Relaxed point defects in BiTa3O9 (P21/m)

Each is one defect in a periodic cell, named by the atoms that it adds and removes. Nearby atoms may have rearranged, and its site needn't be the most stable one. Unless it was free, the lattice is the bulk crystal's, which may come from another functional.

O in place of one Bi atom (Bi7O73Ta24, charge -2, atomic moments summing to 0.9 μB), loosely relaxed in r2SCAN:
104
Lattice="-0.3735 7.5445 8.2417 0.3735 7.5445 -8.2417 -10.7858 7.5445 -0.0111" pbc="T T T"
O -8.773 14.701 -7.253
O -0.611 7.944 -6.647
O -5.942 10.868 -6.515
Ta -7.68 11.391 -5.803
Ta -2.205 7.541 -5.735
O -2.836 9.43 -5.655
Ta -2.201 11.319 -5.736
Ta -7.776 15.072 -5.736
O -6.999 13.201 -5.478
Bi -4.979 9.433 -4.705
O -3.833 7.254 -4.389
O -9.149 11.591 -4.424
O -3.836 11.604 -4.39
O -9.082 14.609 -4.37
O -1.342 7.737 -3.872
O -6.658 11.05 -3.88
O -1.343 11.122 -3.873
O -6.691 15.429 -3.847
Bi -5.401 13.126 -3.653
Bi -0.063 5.727 -3.631
O -8.941 16.975 -3.096
O -8.793 9.429 -2.843
O -3.387 9.43 -2.816
O -2.264 5.639 -2.575
O -7.611 13.175 -2.552
O -2.264 13.22 -2.575
Ta -2.761 7.59 -2.497
Ta -8.14 11.255 -2.508
Ta -2.761 11.272 -2.497
Ta -8.121 15.039 -2.5
O -4.519 7.106 -1.768
O -9.864 11.765 -1.794
O -4.52 11.753 -1.768
O -9.902 14.637 -1.79
O -9.901 19.307 -1.79
O -4.426 14.66 -1.723
O -8.747 16.972 -1.682
O -1.631 3.345 -1.085
O -6.976 15.314 -1.054
O -6.976 18.633 -1.052
O -7.088 7.943 -1.025
O -1.698 7.91 -1.013
O -7.088 10.915 -1.025
O -1.7 10.948 -1.013
O -10.231 9.425 -0.228
O -10.355 16.972 -0.165
O -4.922 9.429 -0.131
O -4.92 16.974 -0.14
Ta -5.33 3.791 0.007
Ta -5.433 7.545 0.014
Ta -0.044 7.477 -0.023
Ta -10.775 11.266 -0.047
Ta -5.433 11.314 0.015
Ta -0.04 11.358 -0.025
Ta -5.331 15.069 0.006
O -0.499 5.641 0.079
O -0.499 13.21 0.078
O -5.867 5.67 0.161
O -5.867 13.189 0.161
O -3.723 7.174 0.971
O -9.146 11.701 0.987
O -3.723 11.684 0.971
O -9.13 14.712 0.961
O -9.13 19.235 0.96
O -3.722 4.161 1.067
O -3.723 14.697 1.067
O -0.984 3.368 1.594
O -0.92 7.972 1.709
O -0.92 10.884 1.708
O -6.316 15.536 1.725
O -6.321 7.943 1.75
O -6.321 10.915 1.751
Ta -8.052 15.014 2.439
Ta -2.678 7.494 2.455
O -3.173 9.429 2.534
Ta -8.15 11.333 2.506
Ta -2.677 11.365 2.455
O -8.543 16.974 2.545
O -8.457 9.43 2.562
O -2.007 5.665 2.764
O -7.372 13.203 2.763
O -2.007 13.193 2.764
Bi -5.436 9.431 3.524
Bi -10.736 16.972 3.535
O -4.14 7.242 3.824
O -4.141 11.615 3.823
O -9.524 14.813 3.818
O -9.455 11.796 3.871
O -1.641 7.848 4.332
O -1.642 11.011 4.332
O -7.063 10.976 4.395
O -7.033 15.352 4.362
Bi -0.435 5.589 4.612
Bi -5.775 13.283 4.589
O -3.791 9.43 5.391
Ta -3.105 7.608 5.721
Ta -3.104 11.253 5.721
Ta -8.493 11.364 5.743
O -7.984 13.228 5.69
Ta -8.515 15.149 5.734
O -10.237 14.634 6.447
O -4.8 11.743 6.518
O -2.004 7.968 7.157
Ta -11.156 15.11 8.199

O in place of one Bi atom (Bi7O73Ta24, charge -4, atomic moments summing to 0.9 μB), loosely relaxed in r2SCAN:
104
Lattice="-0.3735 7.5445 8.2417 0.3735 7.5445 -8.2417 -10.7858 7.5445 -0.0111" pbc="T T T"
O -8.739 14.717 -7.238
O -0.628 7.689 -6.753
O -5.926 10.85 -6.468
O -3.226 9.428 -5.852
Ta -7.677 11.388 -5.794
Ta -7.762 15.073 -5.7
Ta -2.151 7.721 -5.622
Ta -2.152 11.135 -5.622
O -6.996 13.197 -5.476
O -0.985 9.429 -5.273
Bi -5.042 9.424 -4.639
O -9.141 11.592 -4.421
O -3.763 7.306 -4.329
O -3.763 11.55 -4.329
O -9.07 14.646 -4.344
O -6.666 11.063 -3.876
O -1.303 7.674 -3.755
O -1.304 11.181 -3.755
O -6.599 15.326 -3.842
Bi -0.02 5.761 -3.588
Bi -5.448 13.212 -3.633
O -8.745 9.427 -2.832
O -3.323 9.428 -2.761
O -8.538 16.972 -2.739
O -2.269 5.624 -2.508
Ta -8.086 11.281 -2.492
O -7.536 13.173 -2.542
O -2.268 13.231 -2.509
Ta -2.792 7.562 -2.438
Ta -2.793 11.292 -2.437
Ta -8.068 15.163 -2.44
O -9.832 11.782 -1.828
O -9.843 14.687 -1.783
O -9.843 19.257 -1.782
O -4.527 7.095 -1.721
O -4.527 11.761 -1.722
O -4.442 14.666 -1.706
O -1.597 3.323 -1.105
O -7.074 7.95 -0.992
O -1.697 7.93 -0.969
O -7.074 10.905 -0.992
O -1.697 10.926 -0.967
O -7.022 15.387 -0.951
O -7.023 18.557 -0.95
O -10.244 9.428 -0.191
O -10.252 16.973 -0.196
O -4.913 16.972 -0.168
O -4.918 9.428 -0.111
Ta -10.735 11.318 -0.08
O -0.42 5.687 -0.032
Ta -0.008 7.557 -0.039
Ta -0.008 11.298 -0.039
O -0.421 13.168 -0.03
Ta -5.262 3.783 0.086
Ta -5.423 7.537 0.064
Ta -5.424 11.319 0.065
Ta -5.261 15.073 0.085
O -5.857 5.656 0.177
O -5.857 13.199 0.177
O -3.713 7.17 1.007
O -9.113 11.683 1.004
O -3.713 11.685 1.008
O -9.124 14.698 0.985
O -9.124 19.245 0.985
O -3.701 4.116 1.124
O -3.701 14.74 1.125
O -1.002 3.623 1.489
O -0.893 7.956 1.729
O -0.893 10.899 1.731
O -6.305 7.928 1.772
O -6.304 10.927 1.773
O -6.299 15.549 1.774
Ta -8.051 15.01 2.448
Ta -2.624 7.435 2.486
Ta -8.137 11.326 2.542
Ta -2.624 11.422 2.487
O -8.397 9.427 2.611
O -3.152 9.427 2.562
O -8.546 16.972 2.555
O -2.048 5.622 2.824
O -7.369 13.202 2.765
O -2.049 13.234 2.824
Bi -5.301 9.427 3.526
Bi -10.704 16.972 3.584
O -4.132 7.266 3.848
O -4.132 11.589 3.848
O -9.514 14.807 3.82
O -9.443 11.753 3.898
O -1.634 7.84 4.352
O -1.635 11.015 4.352
O -6.971 11.074 4.4
O -7.039 15.337 4.366
Bi -5.823 13.184 4.609
Bi -0.397 5.553 4.651
O -3.795 9.427 5.417
Ta -3.098 7.597 5.739
Ta -3.099 11.258 5.74
O -7.909 13.225 5.7
Ta -8.46 15.118 5.749
Ta -8.443 11.236 5.802
O -10.205 14.618 6.414
O -4.817 11.733 6.535
O -1.971 7.988 7.137
Ta -11.108 15.081 8.161

Ta in place of one O atom (Bi8O71Ta25, charge +1), loosely relaxed in r2SCAN:
104
Lattice="-0.3735 7.5445 8.2417 0.3735 7.5445 -8.2417 -10.7858 7.5445 -0.0111" pbc="T T T"
O -8.702 14.74 -7.214
O -0.573 7.949 -6.518
O -5.909 10.861 -6.504
Ta -2.302 7.483 -5.755
Ta -2.301 11.378 -5.756
O -2.82 9.431 -5.697
Ta -7.587 11.44 -5.674
Ta -7.675 15.077 -5.727
O -6.993 13.233 -5.447
Bi -10.431 16.975 -4.72
Bi -4.905 9.432 -4.616
O -3.744 7.279 -4.362
O -9.139 11.595 -4.422
O -3.743 11.582 -4.363
O -9.163 14.789 -4.385
O -1.248 7.816 -3.902
O -6.685 11.017 -3.882
O -1.248 11.045 -3.901
O -6.683 15.363 -3.765
Bi -0.038 5.677 -3.682
Bi -5.455 13.364 -3.495
O -8.854 16.975 -2.992
O -8.76 9.431 -2.84
O -3.343 9.431 -2.807
O -2.209 5.662 -2.574
O -2.209 13.2 -2.574
Ta -2.734 7.582 -2.478
Ta -8.146 11.276 -2.479
Ta -2.734 11.28 -2.478
O -7.669 13.24 -2.503
Ta -8.294 15.172 -2.398
O -10.053 14.499 -1.917
O -10.053 19.451 -1.917
O -9.886 11.715 -1.766
O -4.491 14.679 -1.776
O -4.439 7.12 -1.714
O -4.439 11.741 -1.714
O -1.596 8.029 -1.053
O -1.596 10.833 -1.052
O -1.652 3.433 -1.001
O -7.071 7.926 -1.019
O -7.071 10.934 -1.019
O -7.175 15.644 -0.877
O -7.175 18.306 -0.877
O -4.948 9.431 -0.158
O -4.911 16.975 -0.181
O -10.273 9.43 -0.102
Ta -10.736 15.124 -0.109
Ta -10.734 18.823 -0.11
Ta -5.347 3.784 -0.002
Ta -10.755 7.536 0
Ta -5.419 7.551 0.01
Ta -10.754 11.321 -0.001
Ta -5.419 11.311 0.01
Ta -5.347 15.078 -0.002
O -5.92 5.636 0.063
O -5.921 13.225 0.063
O -0.285 5.695 0.218
O -0.284 13.165 0.219
Ta -8.484 16.976 0.19
O -3.739 4.171 0.987
O -3.736 7.152 0.977
O -9.076 11.665 1.027
O -3.736 11.709 0.976
O -3.74 14.689 0.988
O -9.025 14.925 0.966
O -9.024 19.026 0.967
O -0.946 3.367 1.724
O -0.943 8.007 1.677
O -0.943 10.853 1.676
O -6.283 15.545 1.737
O -6.296 7.965 1.763
O -6.296 10.896 1.763
Ta -2.663 7.52 2.429
Ta -2.662 11.341 2.429
O -8.572 16.975 2.355
Ta -8.049 11.329 2.515
O -8.527 9.431 2.59
O -3.232 9.431 2.552
Ta -7.96 14.965 2.568
O -2.081 5.675 2.758
O -7.366 13.173 2.794
O -2.08 13.186 2.758
Bi -10.737 16.975 3.498
Bi -5.344 9.432 3.671
O -9.513 14.81 3.819
O -4.153 7.27 3.866
O -9.536 11.618 3.857
O -4.153 11.591 3.866
O -1.656 7.879 4.347
O -1.656 10.982 4.347
O -7.059 15.389 4.359
O -7.057 11.043 4.477
Bi -0.412 5.639 4.559
Bi -5.829 13.041 4.748
O -3.74 9.431 5.469
Ta -3.054 7.6 5.735
Ta -3.054 11.263 5.735
O -8.042 13.166 5.739
Ta -8.668 11.234 5.844
Ta -8.52 15.13 5.762
O -4.864 11.726 6.466
O -10.26 14.69 6.476
O -2.025 7.883 7.24

Ta in place of one O atom (Bi8O71Ta25, charge +3), loosely relaxed in r2SCAN:
104
Lattice="-0.3735 7.5445 8.2417 0.3735 7.5445 -8.2417 -10.7858 7.5445 -0.0111" pbc="T T T"
O -0.567 7.974 -6.546
O -5.94 10.912 -6.486
Ta -7.672 11.453 -5.779
Ta -2.284 7.5 -5.745
Ta -2.272 11.334 -5.75
O -2.815 9.424 -5.644
Ta -7.708 15.163 -5.567
O -7.086 13.262 -5.485
Bi -4.976 9.455 -4.655
Bi -10.1 16.899 -4.734
O -3.798 7.264 -4.378
O -9.161 11.606 -4.362
O -3.805 11.601 -4.382
O -9.233 14.705 -4.272
O -6.648 11.079 -3.86
O -6.721 15.494 -3.872
O -1.329 7.717 -3.84
O -1.336 11.134 -3.839
Bi -0.064 5.686 -3.568
Bi -5.409 13.12 -3.609
O -8.772 9.432 -2.84
O -3.362 9.431 -2.781
O -8.723 16.97 -2.789
O -2.296 5.633 -2.514
Ta -2.711 7.607 -2.47
Ta -8.156 11.294 -2.53
Ta -2.728 11.254 -2.481
O -7.571 13.195 -2.525
O -2.266 13.226 -2.522
Ta -8.145 15.114 -2.393
O -4.531 7.102 -1.813
O -4.551 11.759 -1.797
O -9.855 11.77 -1.736
O -9.875 14.642 -1.695
O -4.487 14.66 -1.735
O -9.879 19.281 -1.727
O -1.622 3.319 -1.019
O -1.664 7.874 -0.964
O -7.252 8.071 -0.95
O -1.685 10.968 -0.972
O -7.081 18.473 -0.972
O -7.22 10.775 -0.93
O -7.081 15.461 -0.947
O -10.03 9.41 -0.265
O -4.94 9.431 -0.25
Ta -5.388 11.351 -0.055
O -10.258 16.965 -0.136
O -4.922 16.972 -0.14
Ta -5.383 3.794 0.023
Ta -0.053 3.791 -0.008
O -5.905 5.667 0.049
Ta -5.373 7.544 -0.014
Ta -0.092 15.019 -0.027
Ta -10.782 15.114 0.035
Ta -5.367 15.106 0.01
Ta -10.783 18.801 0.002
O -5.916 13.179 0.117
O -0.377 5.613 0.22
O -0.446 13.214 0.176
Ta -8.136 9.338 0.479
O -3.732 4.162 1.031
O -3.774 7.184 1.014
O -9.069 7.531 0.972
O -9.034 11.221 1.029
O -9.11 14.713 1.018
O -3.731 14.68 1.028
O -9.144 19.272 1.005
O -3.844 11.642 1.066
O -6.447 8.021 1.551
O -6.575 10.68 1.557
O -0.941 3.31 1.69
O -0.932 7.976 1.748
O -0.937 10.871 1.739
O -6.293 15.547 1.758
Ta -2.665 7.492 2.487
Ta -2.661 11.366 2.496
Ta -8.049 15.16 2.46
O -3.161 9.422 2.587
O -8.571 17.021 2.565
Ta -8.005 11.51 2.664
O -7.39 13.249 2.729
O -2.026 5.657 2.782
O -2.027 13.189 2.782
Bi -10.759 17.017 3.636
Bi -5.235 9.443 3.678
O -4.148 7.279 3.868
O -9.558 11.632 3.854
O -4.138 11.58 3.885
O -9.513 14.805 3.855
O -7.081 10.983 4.332
O -1.657 7.819 4.381
O -1.661 11.008 4.374
O -7.02 15.357 4.392
Bi -0.499 5.639 4.632
Bi -5.724 13.338 4.723
O -3.803 9.427 5.442
O -7.976 13.204 5.691
Ta -8.568 15.085 5.675
Ta -3.127 7.584 5.766
Ta -8.514 11.265 5.827
Ta -3.115 11.278 5.775
O -4.853 11.72 6.506
O -10.271 14.626 6.473
O -2.031 8.007 7.225

Ta in place of one O atom (Bi8O71Ta25, charge +5), loosely relaxed in r2SCAN:
104
Lattice="-0.3735 7.5445 8.2417 0.3735 7.5445 -8.2417 -10.7858 7.5445 -0.0111" pbc="T T T"
O -8.75 14.671 -7.225
O -6.195 10.775 -6.727
O -0.566 7.984 -6.516
Ta -7.658 15.09 -5.793
Ta -2.274 7.494 -5.742
Ta -2.274 11.366 -5.741
O -2.792 9.43 -5.643
Ta -7.686 11.504 -5.612
O -6.975 13.241 -5.49
Bi -4.861 9.431 -4.551
Bi -10.387 16.975 -4.612
O -3.76 7.281 -4.354
O -9.211 11.63 -4.419
O -3.76 11.58 -4.354
O -9.145 14.8 -4.386
O -1.266 7.819 -3.876
O -6.699 11.04 -3.92
O -1.266 11.041 -3.875
O -6.65 15.375 -3.858
Bi -0.085 5.68 -3.61
Bi -5.355 13.259 -3.556
O -8.775 9.43 -2.852
O -8.806 16.975 -2.85
O -3.391 9.431 -2.798
O -7.619 13.214 -2.563
Ta -8.173 15.103 -2.564
O -2.223 5.664 -2.547
Ta -8.15 11.264 -2.456
O -2.223 13.198 -2.547
Ta -2.709 7.594 -2.442
Ta -2.71 11.268 -2.442
O -9.9 14.649 -1.762
O -4.493 14.667 -1.797
O -9.9 19.3 -1.762
O -4.451 7.107 -1.745
O -9.872 11.755 -1.726
O -4.451 11.755 -1.744
O -1.647 3.399 -0.992
O -7.073 7.938 -1.022
O -1.575 8.026 -1.029
O -1.576 10.836 -1.029
O -7.073 10.923 -1.023
O -7.249 15.646 -0.943
O -7.249 18.305 -0.943
O -4.925 9.431 -0.186
O -5.016 16.975 -0.22
Ta -5.327 3.825 -0.056
O -10.213 9.431 -0.137
Ta -5.328 15.037 -0.056
Ta -0.026 7.417 0.011
Ta -10.757 7.603 0.004
Ta -5.394 7.556 -0.017
Ta -10.757 11.258 0.003
Ta -5.395 11.307 -0.016
Ta -0.026 11.444 0.011
O -5.929 5.644 0.052
O -5.929 13.218 0.052
O -0.479 5.658 0.205
O -0.479 13.203 0.205
Ta -7.928 16.975 0.462
O -9.063 15.023 0.926
O -9.063 18.928 0.926
O -3.732 7.14 0.979
O -9.123 11.735 1.016
O -3.732 11.72 0.979
O -3.816 4.13 1.056
O -3.817 14.731 1.056
O -6.569 15.631 1.515
O -0.939 3.333 1.725
O -6.303 7.992 1.72
O -0.922 8.009 1.696
O -6.303 10.87 1.721
O -0.922 10.851 1.696
Ta -2.679 7.5 2.443
Ta -8.032 11.317 2.449
Ta -2.678 11.359 2.442
O -8.545 16.975 2.446
O -8.577 9.431 2.547
O -3.165 9.43 2.563
Ta -8.059 14.902 2.629
O -2.025 5.664 2.789
O -7.349 13.165 2.751
O -2.025 13.196 2.788
Bi -5.329 9.431 3.629
Bi -10.794 16.974 3.55
O -9.585 14.776 3.823
O -4.12 7.259 3.855
O -9.518 11.607 3.855
O -4.12 11.602 3.854
O -7.072 15.365 4.322
O -1.625 7.844 4.376
O -7.024 11.03 4.383
O -1.625 11.016 4.376
Bi -0.459 5.635 4.632
Bi -5.728 13.147 4.686
O -3.734 9.431 5.455
Ta -3.05 7.613 5.746
Ta -3.05 11.249 5.746
Ta -8.546 11.303 5.678
O -7.992 13.192 5.679
Ta -8.523 15.142 5.786
O -4.866 11.739 6.445
O -10.246 14.65 6.516
O -2.02 7.918 7.249

Ta in place of one O atom (Bi8O71Ta25, charge +7), relaxed in r2SCAN:
104
Lattice="-0.3735 7.5445 8.2417 0.3735 7.5445 -8.2417 -10.7858 7.5445 -0.0111" pbc="T T T"
O -8.758 14.668 -7.238
O -6.133 10.847 -6.705
O -0.56 8.014 -6.512
Ta -7.668 15.083 -5.805
Ta -2.252 7.5 -5.74
Ta -2.252 11.36 -5.741
O -2.818 9.43 -5.641
Ta -7.734 11.454 -5.579
O -7.034 13.213 -5.53
Bi -10.362 16.976 -4.588
Bi -4.822 9.431 -4.525
O -9.262 11.636 -4.453
O -3.761 7.287 -4.353
O -3.761 11.574 -4.353
O -9.154 14.808 -4.379
O -1.273 7.815 -3.872
O -1.274 11.046 -3.872
O -6.725 11.094 -3.922
O -6.652 15.366 -3.877
Bi -0.099 5.689 -3.632
Bi -5.375 13.242 -3.606
O -8.779 9.431 -2.866
O -3.369 9.43 -2.777
O -8.802 16.975 -2.781
O -7.632 13.203 -2.567
Ta -8.165 15.089 -2.572
O -2.221 5.658 -2.547
O -2.222 13.203 -2.548
Ta -2.717 7.576 -2.441
Ta -8.167 11.261 -2.437
Ta -2.717 11.286 -2.441
O -4.465 7.103 -1.753
O -4.466 11.758 -1.753
O -4.476 14.658 -1.805
O -9.885 11.762 -1.72
O -9.877 14.677 -1.701
O -9.877 19.273 -1.701
O -1.64 3.387 -1.002
O -7.077 7.956 -1.021
O -1.558 7.996 -1.017
O -7.077 10.906 -1.021
O -1.559 10.866 -1.017
O -7.212 15.585 -0.963
O -7.212 18.364 -0.964
O -4.889 9.431 -0.186
Ta -5.281 3.931 -0.076
O -10.162 9.431 -0.148
Ta -5.281 14.929 -0.076
O -5.352 16.975 -0.105
Ta -0.065 7.343 0.024
Ta -10.757 7.637 -0.001
Ta -5.399 7.585 -0.022
Ta -10.757 11.225 -0.001
Ta -5.399 11.276 -0.022
Ta -0.065 11.518 0.024
O -5.956 5.661 0.074
O -5.956 13.2 0.074
O -0.494 5.621 0.274
O -0.493 13.24 0.274
Ta -7.519 16.975 0.492
O -9.094 15.445 0.849
O -9.094 18.505 0.849
O -3.756 4.126 1.013
O -3.745 7.124 0.962
O -9.131 11.738 1.002
O -3.745 11.736 0.962
O -3.756 14.735 1.014
O -6.507 15.558 1.537
O -0.933 3.303 1.729
O -6.31 7.993 1.711
O -0.937 8.005 1.691
O -6.31 10.869 1.712
O -0.937 10.856 1.691
Ta -2.706 7.5 2.429
Ta -8.042 11.324 2.437
Ta -2.705 11.361 2.429
O -8.588 9.431 2.548
O -3.169 9.43 2.547
O -8.282 16.975 2.576
O -7.407 13.193 2.712
Ta -8.108 14.952 2.663
O -2.022 5.664 2.791
O -2.022 13.196 2.791
Bi -10.862 16.975 3.545
Bi -5.358 9.432 3.632
O -9.636 14.77 3.789
O -4.114 7.258 3.85
O -9.528 11.598 3.862
O -4.114 11.604 3.85
O -7.099 15.312 4.32
O -1.619 7.862 4.365
O -7.026 11.04 4.364
O -1.619 10.999 4.365
Bi -0.473 5.627 4.61
Bi -5.749 13.164 4.636
O -3.751 9.431 5.473
Ta -3.04 7.62 5.731
Ta -3.04 11.241 5.731
Ta -8.539 11.317 5.67
O -8.006 13.203 5.675
Ta -8.541 15.145 5.805
O -4.85 11.747 6.436
O -10.259 14.643 6.522
O -2.013 7.931 7.24

Ta in place of one O atom (Bi8O71Ta25, charge -1), loosely relaxed in r2SCAN:
104
Lattice="-0.3735 7.5445 8.2417 0.3735 7.5445 -8.2417 -10.7858 7.5445 -0.0111" pbc="T T T"
O -8.796 14.641 -7.142
O -0.606 7.943 -6.588
O -5.892 10.881 -6.494
Ta -2.358 11.341 -5.792
Ta -7.659 11.37 -5.805
Ta -2.263 7.518 -5.733
O -2.867 9.408 -5.688
Ta -7.709 15.011 -5.703
O -6.973 13.179 -5.433
Bi -4.977 9.391 -4.656
Bi -10.152 17.355 -4.484
O -3.805 7.236 -4.369
O -9.118 11.618 -4.43
O -3.781 11.552 -4.387
O -9.047 14.663 -4.28
O -1.158 11.217 -4.03
O -1.33 7.729 -3.866
O -6.638 11.004 -3.883
O -6.594 15.347 -3.806
Bi -0.053 5.695 -3.658
Bi -5.415 13.29 -3.591
O -3.308 9.425 -2.843
O -8.768 9.455 -2.796
O -2.244 5.633 -2.558
O -2.439 13.226 -2.635
O -8.615 16.936 -2.636
Ta -2.746 7.576 -2.486
Ta -8.043 11.279 -2.539
Ta -2.832 11.323 -2.494
O -7.503 13.177 -2.51
Ta -8.096 15.1 -2.417
O -9.848 11.767 -1.876
O -4.5 7.128 -1.75
O -4.481 11.677 -1.691
O -9.845 14.609 -1.697
O -4.498 14.706 -1.744
O -9.811 19.214 -1.737
O -1.61 3.29 -1.169
O -1.608 10.935 -1.124
O -1.658 7.89 -0.995
O -7.041 7.987 -0.958
O -7.086 10.894 -1.01
O -6.957 18.414 -0.977
O -7.066 15.427 -0.912
Ta -10.699 11.088 -0.261
O -10.137 9.332 -0.189
O -10.233 16.944 -0.144
O -4.848 16.969 -0.08
Ta -5.337 3.785 0.016
Ta -5.387 7.55 0.039
Ta 0 7.603 -0.017
O -4.929 9.434 -0.049
Ta -0.024 11.284 -0.017
Ta -0.012 15.01 0.035
Ta -5.349 15.088 0.013
O -5.887 5.653 0.136
Ta -5.526 11.304 0.139
O -5.884 13.202 0.138
O -0.489 13.153 0.091
O -0.466 5.616 0.233
O -3.664 4.25 0.916
O -3.701 7.17 0.967
O -9.212 11.714 0.972
O -3.762 11.709 1.001
O -9.114 19.227 0.973
O -9.213 14.63 1.123
O -3.735 14.66 1.058
O -1.108 3.165 1.464
O -0.915 7.971 1.741
O -0.937 10.855 1.679
O -6.301 7.92 1.782
O -6.43 10.938 1.79
O -6.311 15.506 1.775
Ta -0.154 4.877 2.066
Ta -2.671 11.382 2.441
Ta -2.706 7.566 2.477
O -3.201 9.461 2.522
Ta -8.039 15.033 2.513
O -8.536 16.981 2.552
O -2.024 5.708 2.698
O -8.444 9.383 2.652
Ta -8.356 11.405 2.736
O -1.976 13.192 2.755
O -7.483 13.21 2.906
Bi -5.505 9.512 3.491
Bi -10.715 16.973 3.603
O -4.143 7.259 3.815
O -4.138 11.632 3.823
O -9.515 14.915 3.93
O -1.646 11.03 4.313
O -1.659 7.892 4.352
O -7.018 11.045 4.416
O -7.003 15.374 4.403
Bi -5.803 13.231 4.643
Bi -0.249 5.698 4.799
O -3.803 9.432 5.391
Ta -3.106 7.62 5.722
Ta -3.145 11.255 5.681
O -7.99 13.215 5.719
Ta -8.425 11.27 5.842
Ta -8.45 15.187 5.81
O -4.848 11.745 6.474
O -10.109 14.681 6.612
O -1.984 7.897 7.172

Ta in place of one O atom (Bi8O71Ta25, charge -3), loosely relaxed in r2SCAN:
104
Lattice="-0.3735 7.5445 8.2417 0.3735 7.5445 -8.2417 -10.7858 7.5445 -0.0111" pbc="T T T"
O -8.804 14.632 -7.13
O -0.624 7.938 -6.595
O -5.924 10.826 -6.458
Ta -7.666 11.367 -5.795
Ta -2.25 7.524 -5.716
Ta -2.155 11.329 -5.656
Ta -7.716 15.034 -5.689
O -2.765 9.44 -5.625
O -6.997 13.164 -5.448
Bi -4.959 9.532 -4.687
Bi -10.137 17.716 -4.641
O -3.801 7.225 -4.352
O -9.129 11.576 -4.433
O -3.844 11.555 -4.366
O -9.055 14.666 -4.284
O -1.332 7.738 -3.851
O -6.645 10.978 -3.886
O -6.614 15.342 -3.821
O -1.478 11.158 -3.726
Bi -0.057 5.729 -3.621
Bi -5.357 13.209 -3.595
O -8.78 9.444 -2.771
O -3.413 9.417 -2.766
O -8.455 16.931 -2.555
O -2.238 5.632 -2.549
Ta -2.788 7.572 -2.514
Ta -8.049 11.273 -2.521
O -7.497 13.146 -2.521
O -2.541 13.218 -2.521
Ta -2.853 11.281 -2.362
Ta -8.084 15.095 -2.444
O -9.84 11.806 -1.938
O -4.637 11.722 -1.771
O -4.498 7.084 -1.732
O -9.865 14.661 -1.749
O -4.529 14.752 -1.721
O -9.792 19.201 -1.683
O -1.516 3.205 -1.327
O -1.694 7.949 -1.019
O -7.043 7.951 -0.955
O -7.087 10.844 -1.004
O -1.67 10.893 -0.968
O -7.117 15.33 -0.868
O -6.985 18.512 -0.892
Ta -10.669 11.092 -0.292
Ta -0.075 7.575 -0.061
O -10.161 9.327 -0.112
O -4.886 9.409 -0.106
O -10.196 16.923 -0.124
O -4.881 16.971 -0.054
O -0.473 5.658 0.018
Ta -5.385 7.532 0.044
Ta -0.022 14.966 0.043
Ta -5.395 15.085 0.034
Ta -10.777 18.788 -0.029
Ta -5.245 3.802 0.08
Ta -5.479 11.289 0.064
O -0.503 13.124 0.126
O -5.883 5.65 0.154
O -5.852 13.178 0.182
O -8.957 11.775 0.761
O -3.699 11.691 0.923
O -3.691 7.138 0.979
O -9.126 19.233 0.994
O -3.771 14.706 1.102
O -1.233 3.515 1.183
O -3.78 4.232 1.198
O -9.436 14.468 1.31
O -0.99 8.033 1.688
O -0.916 10.834 1.724
O -6.408 15.509 1.74
O -6.264 7.898 1.791
O -6.285 10.885 1.761
Ta -10.611 12.549 1.892
Ta -2.665 11.378 2.419
Ta -2.696 7.557 2.483
O -3.252 9.453 2.51
Ta -8.197 11.422 2.54
O -8.577 16.944 2.531
O -8.35 9.394 2.571
Ta -8.082 15 2.556
O -1.925 5.712 2.707
O -2.008 13.194 2.746
O -7.303 13.218 2.852
Bi -5.48 9.451 3.488
Bi -10.725 17.031 3.597
O -4.149 7.242 3.822
O -4.136 11.634 3.807
O -9.522 14.888 3.989
O -1.699 7.897 4.348
O -1.646 11.015 4.258
O -7.087 11.081 4.385
O -7.036 15.357 4.387
Bi -0.276 5.62 4.614
Bi -5.818 13.263 4.607
O -3.823 9.425 5.387
Ta -3.124 11.236 5.648
Ta -3.117 7.602 5.736
O -8.028 13.213 5.679
Ta -8.489 15.165 5.82
Ta -8.392 11.248 5.886
O -4.763 11.713 6.58
O -10.134 14.666 6.634
O -1.99 7.885 7.18
